Relaxed structures from a DFT study of an O vacancy near the interface of amorphous HfO2 on amorphous InGa3Zn2O8

They can include metastable forms and reference structures, such as a clean host or a free molecule. Learned potentials proposed many of the starting structures, and made any amorphous part.

A periodic cell (Ga30Hf40In10O159Zn20, charge +1, net moment 1 μB), relaxed in HSE06:
259
Lattice="11 0 0 0 11 0 0 0 25.96" pbc="T T T"
O 8.157 1.282 0.013
Ga 0.825 4.87 0.159
O 5.723 8.778 0.319
O 0.639 1.237 0.36
Ga 1.661 9.276 0.421
O 0.5 7.844 0.537
O 4.121 0.027 0.619
O 9.917 5.791 0.727
O 4.269 5.754 0.82
O 3.229 8.371 0.897
Zn 4.709 1.868 0.999
In 9.713 2.375 1.126
O 7.804 9.683 1.285
Zn 6.989 7.903 1.645
Zn 7.343 0.581 1.654
O 7.144 5.938 1.725
Ga 4.546 9.61 1.817
In 9.837 9.785 1.804
O 0.982 10.23 1.9
Zn 5.56 4.713 2.033
Ga 1.389 1.227 2.094
Ga 0.131 6.925 2.136
O 3.129 1.857 2.25
O 5.845 2.801 2.246
O 0.484 2.864 2.376
O 9.42 7.749 2.434
O 9.284 0.758 2.459
O 8.678 3.606 2.46
Ga 8.844 5.444 2.517
In 3.328 6.767 2.553
O 5.153 7.944 2.857
O 5.864 10.986 2.864
O 1.526 7.709 3.077
O 10.643 5.538 3.265
O 3.391 9.945 3.331
Zn 7.295 2.845 3.524
Zn 3.193 3.273 3.484
O 4.178 4.971 3.497
Zn 4.078 0.704 3.673
Ga 1.519 9.584 3.682
Ga 0.319 3.96 3.833
O 1.208 0.664 4.036
O 10.289 9.674 4.062
O 8.275 6.021 4.286
Ga 6.779 10.624 4.42
In 10.087 0.796 4.474
In 9.054 7.976 4.508
O 7.089 8.852 4.627
O 1.941 4.236 4.69
Ga 5.422 7.873 4.678
O 8.019 0.941 4.922
O 3.375 6.978 4.905
O 10.339 2.923 5.006
O 3.682 1.97 5.089
O 6.6 3.563 5.12
Ga 3.449 5.194 5.289
Ga 7.234 5.195 5.521
O 1.633 9.331 5.552
O 5.867 6.413 5.672
O 5.824 0.237 5.88
In 1.895 1.203 5.984
Zn 5.046 2.903 6.147
Ga 2.768 8.102 6.195
O 4.602 8.687 6.34
O 9.757 7.883 6.445
O 10.821 0.346 6.549
Zn 10.994 9.352 6.626
Ga 7.429 1.099 6.718
Ga 10.494 3.393 6.769
O 4.074 4.516 6.875
Ga 4.775 10.374 7.094
O 7.945 5.205 7.249
O 3.056 0.016 7.346
O 1.102 2.626 7.287
O 10.564 5.13 7.295
Zn 5.697 7.207 7.394
O 6.306 2.303 7.543
O 9.103 2.349 7.537
Ga 9.151 6.6 7.61
O 2.066 7.424 7.731
O 8.311 10.768 7.734
Ga 9.901 0.674 8.167
O 7.424 7.656 8.205
Zn 0.938 5.89 8.302
In 7.702 3.61 8.643
O 0.439 9.795 8.629
O 5.815 10.426 8.573
Ga 4.225 4.674 8.816
Ga 7.471 9.424 8.825
O 4.573 6.659 8.882
Ga 2.216 10.348 8.872
Zn 1.794 2.657 9.008
Zn 5.488 1.541 9.181
O 3.792 2.876 9.165
O 10.225 6.895 9.203
Ga 2.878 7.397 9.46
O 3.487 9.19 9.537
O 6.042 4.638 9.574
O 2.4 5.473 9.617
O 1.972 0.778 9.952
O 9.909 0.998 9.998
Ga 10.749 8.698 9.986
O 7.194 2.074 10.068
O 8.97 9.331 10.092
In 6.344 6.655 10.185
O 8.878 4.175 10.421
O 6.441 8.853 10.454
O 1.362 7.848 10.603
O 1.14 3.154 10.743
Ga 9.57 5.877 10.671
Ga 4.874 9.892 10.66
O 4.847 0.707 10.773
Ga 8.327 0.97 11
Zn 0.487 0.458 11.1
In 3.326 1.999 11.199
O 8.167 6.88 11.153
Ga 1.858 4.795 11.423
Zn 7.252 3.512 11.529
Ga 7.971 8.84 11.647
O 3.559 4.019 11.704
O 10.979 5.327 11.698
O 0.099 9.612 11.85
O 5.104 6.669 11.856
In 10.289 3.176 12.042
O 7.731 10.714 12.194
O 4.502 9.356 12.356
O 8.376 2.137 12.487
Ga 4.752 5.059 12.535
Ga 1.144 8.05 12.491
O 0 1.311 12.783
O 2.122 6.334 12.829
O 2.826 0.967 12.921
O 6.271 4.145 12.984
Zn 5.701 8.068 13.16
O 1.288 3.731 13.312
O 7.6 8.275 13.328
O 10.606 7.406 13.409
Zn 10.414 10.463 13.455
Zn 3.475 10.243 13.601
O 9.723 4.214 13.856
Hf 0.269 5.524 13.88
Hf 7.44 0.834 14.083
Hf 1.558 1.943 14.096
O 2.112 8.632 14.06
O 4.343 5.252 14.387
Zn 8.931 7.492 14.468
O 5.739 2.057 14.724
Hf 3.196 6.927 14.699
O 8.968 10.732 14.723
O 4.933 7.954 14.947
Hf 5.808 4.044 15.042
O 0.594 10.894 15.055
O 6.149 10.644 15.244
O 8.463 2.168 15.354
O 1.693 5.661 15.364
O 3.003 2.412 15.51
O 3.351 10.575 15.505
O 7.386 5.072 15.646
O 10.129 5.949 15.65
O 0.345 2.316 15.711
Hf 9.202 4.095 15.87
Hf 9.963 0.912 16.103
Hf 4.618 1.004 16.111
O 7.978 7.942 16.086
Hf 1.613 9.492 16.116
Hf 6.173 8.882 16.388
O 2.71 7.675 16.589
O 0.032 8.153 16.658
O 5.456 4.007 17.054
O 10.978 4.128 17.144
Hf 0.732 6.244 17.062
Hf 1.83 3.014 17.152
O 5.501 7.209 17.54
O 10.147 10.431 17.474
O 5.977 1.239 17.603
Hf 9.162 8.569 17.63
O 8.467 4.337 17.814
Hf 6.817 5.622 17.797
O 7.517 9.746 17.828
O 3.536 1.916 17.888
O 9.543 1.878 17.897
O 4.967 9.734 17.892
O 2.233 10.064 17.871
O 2.212 4.86 18.002
Hf 3.688 8.114 18.427
O 1.089 1.729 18.493
O 8.23 6.934 18.623
Hf 5.311 2.844 18.808
O 10.771 5.797 18.881
Hf 10.051 3.687 18.971
O 1.662 7.539 18.987
Hf 10.088 0.435 19.247
Hf 6.42 10.929 19.177
Hf 2.708 0.5 19.281
O 6.138 4.778 19.481
O 10.128 8.498 19.473
O 3.851 6.47 19.671
O 6.947 2.148 19.822
Hf 1.782 5.643 19.897
O 4.668 0.937 19.971
O 3.283 9.433 20.091
O 0.816 10.797 20.124
O 8.359 10.81 20.097
Hf 9.453 6.648 20.246
O 0.776 3.886 20.272
O 9.914 2.09 20.453
O 4.242 3.437 20.453
O 8.985 4.643 20.535
Hf 0.975 8.803 20.523
O 6.154 9.66 20.811
O 2.401 1.587 21.108
Hf 4.727 5.33 21.182
O 0.346 6.784 21.246
Hf 7.541 3.344 21.322
Hf 0.607 2.286 21.518
O 8.192 7.604 21.523
O 2.639 5.579 21.718
O 10.292 9.545 21.84
Hf 8.103 9.615 21.761
Hf 4.39 9.053 21.854
Hf 4.223 1.997 22
O 6.649 5.005 22.071
O 5.221 7.161 22.052
O 2.269 8.416 22.111
O 6.218 2.182 22.544
O 4.32 10.956 22.515
O 8.655 2.824 22.933
O 4.218 3.976 22.915
Hf 1.577 6.733 23.039
O 0.514 3.442 23.119
Hf 7.047 6.812 23.101
O 0.413 0.943 23.202
O 6.847 8.855 23.324
O 8.656 10.605 23.487
O 8.951 6.022 23.582
Hf 10.717 10.12 23.712
O 0.212 8.134 23.809
O 3.171 1.669 23.995
Hf 9.699 4.215 23.954
O 4.145 8.879 24.002
O 3.054 6.316 24.383
Hf 7.034 2.174 24.473
O 0.324 5.716 24.467
Hf 3.953 10.826 24.548
O 5.759 6.015 24.641
O 6.099 0.252 24.75
Hf 1.285 2.114 24.673
Hf 4.083 4.457 24.794
O 1.833 10.245 24.847
O 8.02 3.9 25.137
Hf 7.528 9.744 25.099
Hf 9.974 7.28 25.166
O 7.927 7.561 25.245
O 5.377 2.987 25.394
Hf 4.438 7.456 25.398
O 10.68 3.402 25.544
O 2.309 3.78 25.497
O 9.724 9.489 25.483
Zn 7.373 5.554 25.806

A periodic cell (Ga30Hf40In10O159Zn20), relaxed in HSE06:
259
Lattice="11 0 0 0 11 0 0 0 25.96" pbc="T T T"
Ga 1.067 4.95 0.123
O 0.658 1.282 0.36
Ga 1.589 9.262 0.424
O 9.421 5.896 0.512
O 5.689 8.707 0.48
O 4.101 0 0.613
O 4.279 5.703 0.827
O 0.188 8.01 0.753
O 3.148 8.343 0.858
Zn 4.732 1.821 1.001
In 9.798 2.386 1.133
O 7.771 9.892 1.151
Zn 7.325 0.751 1.63
O 6.974 5.809 1.799
Zn 6.963 7.928 1.784
Ga 4.532 9.608 1.846
In 9.765 9.654 1.778
Ga 0.644 6.561 1.887
O 0.987 10.247 1.901
Ga 1.409 1.163 2.094
O 6.151 2.569 2.146
Zn 5.56 4.5 2.082
O 3.16 1.827 2.244
O 0.61 2.875 2.434
Ga 8.799 5.645 2.42
O 8.806 7.749 2.429
O 9.319 0.763 2.45
O 8.911 3.711 2.523
In 3.479 6.678 2.593
O 5.16 7.928 2.95
O 5.809 10.911 2.887
O 1.667 7.611 3.029
O 10.607 5.705 3.15
O 3.355 9.933 3.33
Zn 2.827 3.242 3.444
Zn 7.521 2.887 3.533
O 4.106 4.785 3.49
Ga 1.504 9.479 3.634
Zn 4.066 0.694 3.693
Ga 0.055 4.022 3.763
O 10.321 9.534 3.942
O 1.187 0.627 4.053
In 10.088 0.708 4.437
O 8.36 5.912 4.364
Ga 6.747 10.593 4.417
In 9.03 7.902 4.501
O 1.738 4.286 4.692
Ga 5.455 7.843 4.751
O 7.08 8.845 4.761
O 8.032 0.858 4.936
O 3.404 6.861 4.949
O 10.227 2.909 4.987
O 3.605 1.977 5.082
O 6.618 3.505 5.075
Ga 3.332 5.07 5.282
Ga 7.243 5.133 5.535
O 1.604 9.225 5.516
O 5.903 6.366 5.706
O 5.785 0.24 5.878
In 1.867 1.147 5.982
Zn 5.044 2.855 6.083
Ga 2.754 8.018 6.178
O 4.576 8.638 6.362
O 10.789 0.268 6.525
O 9.732 7.851 6.454
Zn 0.007 9.278 6.643
Ga 7.421 1.068 6.712
Ga 10.47 3.36 6.739
O 4.04 4.445 6.864
Ga 4.757 10.338 7.083
O 1.05 2.557 7.287
O 10.546 5.087 7.303
O 7.93 5.157 7.28
O 3.028 10.958 7.337
Zn 5.685 7.151 7.414
O 6.292 2.28 7.53
O 9.088 2.304 7.532
Ga 9.138 6.556 7.608
O 2.039 7.393 7.737
O 8.282 10.738 7.757
Ga 9.887 0.632 8.152
O 7.405 7.611 8.237
Zn 0.917 5.854 8.307
In 7.696 3.565 8.649
O 0.427 9.76 8.632
O 5.786 10.383 8.572
Ga 4.217 4.629 8.799
Ga 7.453 9.388 8.833
O 4.552 6.61 8.889
Ga 2.206 10.307 8.876
Zn 1.769 2.623 8.998
Zn 5.476 1.504 9.163
O 3.769 2.842 9.166
O 10.21 6.861 9.206
Ga 2.858 7.358 9.462
O 6.03 4.598 9.582
O 2.375 5.441 9.62
O 3.471 9.149 9.552
O 1.961 0.745 9.945
O 9.899 0.963 9.988
Ga 10.736 8.667 9.991
O 7.18 2.037 10.068
O 8.962 9.294 10.103
In 6.339 6.621 10.188
O 8.87 4.144 10.432
O 6.435 8.83 10.467
O 1.343 7.823 10.61
O 1.134 3.121 10.743
Ga 9.559 5.85 10.676
Ga 4.864 9.865 10.657
O 4.831 0.681 10.762
Ga 8.324 0.944 11
Zn 0.476 0.444 11.098
In 3.312 1.979 11.19
O 8.157 6.847 11.17
Ga 1.849 4.765 11.422
Zn 7.228 3.489 11.521
O 3.553 4.001 11.706
O 10.977 5.305 11.698
Ga 7.966 8.815 11.661
O 5.1 6.652 11.859
O 0.097 9.602 11.86
In 10.276 3.165 12.053
O 7.736 10.692 12.202
O 4.5 9.341 12.36
O 8.36 2.121 12.485
Ga 4.737 5.045 12.544
Ga 1.137 8.038 12.498
O 10.989 1.302 12.781
O 2.123 6.325 12.835
O 2.813 0.957 12.915
O 6.262 4.131 12.98
Zn 5.699 8.05 13.163
O 1.291 3.716 13.311
O 7.601 8.251 13.345
O 10.599 7.387 13.406
Zn 10.409 10.458 13.461
Zn 3.471 10.237 13.597
O 9.725 4.212 13.859
Hf 0.28 5.514 13.884
Hf 7.437 0.842 14.088
Hf 1.552 1.926 14.106
O 2.103 8.628 14.065
O 4.351 5.254 14.396
Zn 8.928 7.453 14.491
O 5.731 2.062 14.746
Hf 3.198 6.934 14.71
O 8.968 10.74 14.729
O 4.939 7.952 14.953
Hf 5.826 4.051 15.05
O 0.603 10.922 15.058
O 6.148 10.65 15.227
O 8.452 2.174 15.356
O 1.703 5.66 15.371
O 2.987 2.393 15.522
O 3.342 10.576 15.494
O 7.412 5.077 15.63
O 0.316 2.357 15.699
O 10.145 5.946 15.65
Hf 9.225 4.088 15.883
Hf 9.964 0.929 16.103
Hf 4.621 0.989 16.136
O 7.99 7.93 16.113
Hf 1.618 9.51 16.133
Hf 6.188 8.901 16.383
O 2.712 7.693 16.596
O 0.035 8.165 16.661
O 5.468 4.062 17.055
Hf 0.748 6.26 17.071
Hf 1.84 3.031 17.161
O 0.001 4.153 17.162
O 10.183 10.456 17.474
O 6.01 1.303 17.587
O 5.518 7.268 17.564
Hf 9.179 8.596 17.649
O 8.485 4.377 17.811
Hf 6.843 5.671 17.795
O 4.97 9.82 17.82
O 7.538 9.789 17.799
O 3.556 1.943 17.899
O 9.563 1.918 17.888
O 2.259 10.083 17.879
O 2.232 4.881 18.008
Hf 3.704 8.169 18.443
O 1.102 1.726 18.48
O 8.248 6.971 18.648
Hf 5.338 2.897 18.812
O 10.79 5.838 18.889
Hf 10.066 3.733 18.986
O 1.687 7.581 19.002
Hf 6.471 0.003 19.148
Hf 10.159 0.487 19.237
Hf 2.75 0.521 19.305
O 6.147 4.837 19.467
O 10.15 8.527 19.481
O 3.867 6.505 19.669
O 6.982 2.213 19.817
Hf 1.817 5.685 19.909
O 4.708 0.981 19.972
O 3.354 9.477 20.095
O 0.864 10.816 20.131
O 8.408 10.867 20.058
O 0.801 3.927 20.27
Hf 9.478 6.687 20.275
O 9.96 2.128 20.455
O 4.263 3.471 20.452
O 9.003 4.687 20.52
Hf 1.003 8.832 20.555
O 6.183 9.696 20.716
O 2.418 1.638 21.108
Hf 4.755 5.359 21.184
O 0.372 6.818 21.264
Hf 7.576 3.395 21.356
O 8.212 7.662 21.526
Hf 0.627 2.356 21.553
O 2.665 5.603 21.727
Hf 8.11 9.67 21.716
O 10.337 9.553 21.846
Hf 4.497 9.095 21.881
Hf 4.252 2.028 22.008
O 6.676 5.054 22.07
O 5.223 7.174 22.059
O 2.321 8.444 22.11
O 6.257 2.208 22.529
O 4.354 10.991 22.528
O 8.713 2.906 22.943
O 4.27 3.995 22.915
Hf 1.603 6.776 23.062
Hf 7.052 6.91 23.113
O 0.435 0.995 23.207
O 0.52 3.506 23.159
O 6.723 9 23.17
O 8.657 10.666 23.421
O 8.971 6.08 23.533
Hf 10.749 10.159 23.709
O 0.298 8.19 23.877
O 3.161 1.685 23.979
O 4.177 8.899 24.042
Hf 9.703 4.304 24.061
O 3.056 6.32 24.411
Hf 7.072 2.212 24.47
O 0.331 5.792 24.505
Hf 3.921 10.846 24.557
Hf 1.296 2.178 24.68
O 5.788 6.054 24.659
O 6.076 0.314 24.776
Hf 4.181 4.488 24.8
O 1.81 10.256 24.861
O 7.86 7.753 24.997
Hf 7.545 9.855 25.038
O 7.969 3.937 25.101
Hf 9.885 7.342 25.136
O 5.386 2.989 25.433
Hf 4.434 7.471 25.439
O 9.702 9.557 25.408
O 2.404 3.787 25.472
O 10.769 3.526 25.626
O 8.267 1.364 25.888
Zn 7.397 5.575 25.892

A periodic cell (Ga30Hf40In10O160Zn20), relaxed in r2SCAN:
260
Lattice="11 0 0 0 11 0 0 0 25.96" pbc="T T T"
Ga 0.86 4.88 0.18
O 5.777 8.835 0.333
O 0.693 1.282 0.351
Ga 1.708 9.303 0.455
O 4.125 0.053 0.622
O 0.505 7.919 0.635
O 4.457 5.703 0.696
O 10.108 5.749 0.802
O 3.278 8.375 0.885
Zn 4.751 1.877 1
In 9.735 2.41 1.115
O 7.822 9.811 1.352
Zn 7.167 7.904 1.578
Zn 7.329 0.75 1.697
O 1.721 5.5 1.705
O 7.179 5.89 1.741
Ga 4.609 9.653 1.865
In 9.866 9.787 1.853
O 1.011 10.295 1.902
Ga 1.426 1.242 2.102
O 6.146 2.658 2.12
Zn 5.665 4.613 2.054
O 3.14 2.029 2.183
Ga 0.286 6.841 2.231
O 0.544 2.938 2.371
O 9.399 7.71 2.421
O 9.329 0.823 2.46
O 8.814 3.644 2.55
In 3.317 6.777 2.515
Ga 8.869 5.507 2.566
Zn 2.617 3.835 2.661
O 5.835 0.009 2.868
O 5.133 7.957 2.854
O 1.551 7.847 3.147
O 3.414 10.089 3.31
O 4.186 4.908 3.353
O 10.574 5.644 3.498
Zn 4.058 0.912 3.623
Zn 7.451 2.796 3.599
Ga 1.596 9.653 3.696
Ga 0.195 3.983 3.875
O 1.207 0.69 4.028
O 10.237 9.688 4.085
O 8.172 6.047 4.302
Ga 6.754 10.613 4.401
In 10.083 0.792 4.49
In 9.06 7.95 4.505
O 1.913 4.112 4.579
O 7.092 8.845 4.632
Ga 5.451 7.847 4.654
O 7.994 0.969 4.897
O 3.321 6.82 4.887
O 10.249 2.912 5.033
O 6.578 3.543 5.094
O 3.739 1.848 5.226
Ga 3.44 4.994 5.157
Ga 7.183 5.176 5.532
O 1.666 9.337 5.571
O 5.825 6.393 5.682
O 5.884 0.16 5.933
In 1.922 1.244 5.979
Zn 5.052 2.853 6.139
Ga 2.726 7.987 6.132
O 4.551 8.647 6.301
O 9.749 7.881 6.464
O 10.833 0.342 6.55
Zn 0.001 9.344 6.582
Ga 7.437 1.06 6.725
Ga 10.456 3.363 6.796
O 4.061 4.465 6.835
Ga 4.724 10.342 7.066
O 1.092 2.659 7.289
O 10.522 5.113 7.294
O 7.912 5.18 7.258
O 3.038 0.016 7.388
Zn 5.634 7.216 7.377
O 6.307 2.274 7.547
O 9.095 2.293 7.565
Ga 9.121 6.582 7.6
O 2.009 7.417 7.724
O 8.314 10.728 7.754
Ga 9.928 0.599 8.196
O 7.38 7.627 8.211
Zn 0.92 5.854 8.271
In 7.69 3.573 8.638
O 0.375 9.82 8.634
O 5.759 10.372 8.58
Ga 4.213 4.637 8.759
Ga 7.435 9.402 8.826
O 4.539 6.623 8.862
Ga 2.184 10.323 8.87
Zn 1.765 2.637 9.009
Zn 5.458 1.495 9.151
O 3.771 2.848 9.155
O 10.195 6.882 9.196
Ga 2.841 7.367 9.446
O 6.02 4.595 9.586
O 2.358 5.453 9.606
O 3.446 9.154 9.553
O 1.948 0.756 9.961
O 9.901 0.993 10.03
Ga 10.712 8.676 9.975
O 7.167 2.03 10.067
O 8.943 9.316 10.106
In 6.329 6.633 10.152
O 8.864 4.148 10.425
O 6.424 8.83 10.469
O 1.319 7.837 10.597
Ga 4.851 9.87 10.64
O 1.127 3.131 10.748
Ga 9.551 5.861 10.662
O 4.843 0.69 10.773
Ga 8.303 0.93 11.005
Zn 0.48 0.444 11.124
In 3.314 1.986 11.191
O 8.144 6.849 11.173
Ga 1.84 4.785 11.409
Zn 7.191 3.478 11.493
O 3.543 4.014 11.702
O 10.966 5.318 11.691
Ga 7.954 8.803 11.664
O 5.075 6.681 11.835
O 0.082 9.615 11.871
In 10.246 3.159 12.013
O 7.717 10.68 12.215
O 4.485 9.352 12.355
O 8.323 2.119 12.493
Ga 4.738 5.067 12.514
Ga 1.128 8.057 12.486
O 10.96 1.307 12.797
O 2.112 6.34 12.822
O 2.801 0.954 12.924
O 6.27 4.161 12.959
Zn 5.679 8.059 13.154
O 1.283 3.733 13.308
O 10.586 7.404 13.404
O 7.578 8.246 13.354
Zn 10.377 10.444 13.463
Zn 3.47 10.243 13.605
O 9.707 4.206 13.847
Hf 0.254 5.521 13.869
Hf 7.422 0.83 14.076
Hf 1.531 1.946 14.088
O 2.098 8.639 14.062
O 4.337 5.258 14.376
Zn 8.92 7.461 14.482
O 5.719 2.059 14.695
Hf 3.184 6.931 14.69
O 8.947 10.719 14.739
O 4.917 7.965 14.947
Hf 5.812 4.051 15.014
O 0.581 10.904 15.053
O 6.131 10.644 15.244
O 8.434 2.171 15.354
O 1.684 5.654 15.356
O 2.981 2.413 15.504
O 3.352 10.574 15.509
O 7.39 5.083 15.626
O 10.113 5.958 15.642
O 0.309 2.335 15.701
Hf 9.203 4.087 15.864
Hf 9.944 0.918 16.102
Hf 4.606 1.022 16.101
O 7.959 7.945 16.088
Hf 1.6 9.509 16.115
Hf 6.161 8.894 16.388
O 2.694 7.674 16.591
O 0.021 8.166 16.641
O 5.45 3.988 17.019
Hf 1.822 3.033 17.146
O 10.977 4.144 17.136
Hf 0.735 6.264 17.053
O 5.483 7.206 17.527
O 10.157 10.445 17.477
O 5.967 1.232 17.595
Hf 9.156 8.586 17.623
O 8.464 4.34 17.807
Hf 6.818 5.637 17.769
O 7.518 9.769 17.832
O 3.526 1.931 17.889
O 9.526 1.89 17.896
O 4.966 9.724 17.919
O 2.211 10.101 17.867
O 2.218 4.87 17.998
Hf 3.681 8.112 18.424
O 1.069 1.762 18.501
O 8.233 6.942 18.599
Hf 5.31 2.855 18.791
O 10.776 5.813 18.863
Hf 10.053 3.7 18.964
O 1.652 7.56 18.986
Hf 6.425 10.943 19.203
Hf 10.081 0.449 19.251
Hf 2.706 0.523 19.29
O 6.11 4.798 19.43
O 10.136 8.525 19.458
O 3.836 6.473 19.659
O 6.957 2.144 19.796
Hf 1.78 5.66 19.903
O 4.67 0.94 19.967
O 3.259 9.452 20.088
O 0.806 10.829 20.145
O 8.369 10.821 20.12
Hf 9.468 6.666 20.224
O 0.773 3.903 20.268
O 4.232 3.441 20.437
O 9.877 2.117 20.466
O 8.989 4.667 20.522
Hf 0.974 8.823 20.534
O 6.168 9.693 20.871
O 2.405 1.62 21.11
Hf 4.726 5.32 21.166
Hf 7.599 3.297 21.314
O 0.345 6.799 21.251
Hf 0.6 2.301 21.522
O 8.196 7.623 21.458
O 2.642 5.594 21.722
Hf 4.37 9.077 21.847
Hf 8.141 9.634 21.809
O 10.303 9.534 21.86
Hf 4.233 2.025 22.02
O 6.672 4.971 22
O 5.243 7.183 21.982
O 2.266 8.445 22.13
O 6.25 2.171 22.52
O 4.304 10.976 22.501
O 4.266 4.014 22.91
O 8.688 2.854 22.958
Hf 7.053 6.774 22.988
O 0.523 3.479 23.105
Hf 1.596 6.751 23.072
O 0.444 0.958 23.195
O 7.026 8.775 23.44
O 8.687 10.678 23.492
O 8.917 6.084 23.678
Hf 10.749 10.136 23.741
O 0.225 8.147 23.851
O 3.209 1.689 23.99
Hf 9.715 4.265 23.983
O 4.231 8.892 23.979
O 3.106 6.366 24.376
Hf 7.073 2.178 24.473
O 0.363 5.741 24.502
O 5.863 6.076 24.555
Hf 3.981 10.832 24.558
O 6.115 0.269 24.732
Hf 1.322 2.138 24.661
Hf 4.126 4.491 24.83
O 1.868 10.245 24.847
O 8.064 3.908 25.187
Hf 7.587 9.82 25.184
Hf 10.032 7.32 25.294
O 5.409 2.991 25.377
Hf 4.537 7.478 25.413
O 10.72 3.421 25.536
O 2.341 3.807 25.478
O 9.765 9.559 25.502
O 8.047 7.6 25.618
Zn 7.389 5.598 25.797
O 8.21 1.246 25.92
